Relaxed crystal structures

TiNb4 (I4/m), relaxed in r2SCAN:
{"group": "I4/m", "cell": {"a": 7.343, "c": 3.305}, "sites": [["Ti", "2a", 0, 0, 0], ["Nb", "8h", 0.1957, 0.3934, 0]]}

Nb4Sn (Cmmm), relaxed in r2SCAN:
{"group": "Cmmm", "cell": {"a": 5.299, "b": 20.201, "c": 5.258}, "sites": [["Sn", "2b", 0.5, 0, 0], ["Sn", "4j", 0, 0.1257, 0.5], ["Nb", "4f", 0.25, 0.25, 0.5], ["Nb", "4h", 0.249, 0, 0.5], ["Nb", "4i", 0, 0.0656, 0], ["Nb", "4i", 0, 0.2135, 0], ["Nb", "8n", 0.5, 0.1371, 0.241]]}

Ti4Nb5Re (P4/m), relaxed in r2SCAN:
{"group": "P4/m", "cell": {"a": 7.312, "c": 3.208}, "sites": [["Re", "1a", 0, 0, 0], ["Nb", "1d", 0.5, 0.5, 0.5], ["Nb", "4j", 0.2001, 0.4108, 0], ["Ti", "4k", 0.2748, 0.0927, 0.5]]}

ScNb9 (P4/m), relaxed in r2SCAN:
{"group": "P4/m", "cell": {"a": 7.48, "c": 3.321}, "sites": [["Sc", "1a", 0, 0, 0], ["Nb", "1d", 0.5, 0.5, 0.5], ["Nb", "4j", 0.2001, 0.3968, 0], ["Nb", "4k", 0.3193, 0.1121, 0.5]]}

ZrNb4 (C2/m), relaxed in r2SCAN:
{"group": "C2/m", "cell": {"a": 13.97, "b": 4.649, "c": 2.939, "beta": 97.88}, "sites": [["Zr", "2a", 0, 0, 0], ["Nb", "4i", 0.2032, 0, 0.7976], ["Nb", "4i", 0.3961, 0, 0.5596]]}

ZrNb4 (I4/m), relaxed in r2SCAN:
{"group": "I4/m", "cell": {"a": 7.522, "c": 3.354}, "sites": [["Zr", "2a", 0, 0, 0], ["Nb", "8h", 0.1874, 0.3905, 0]]}
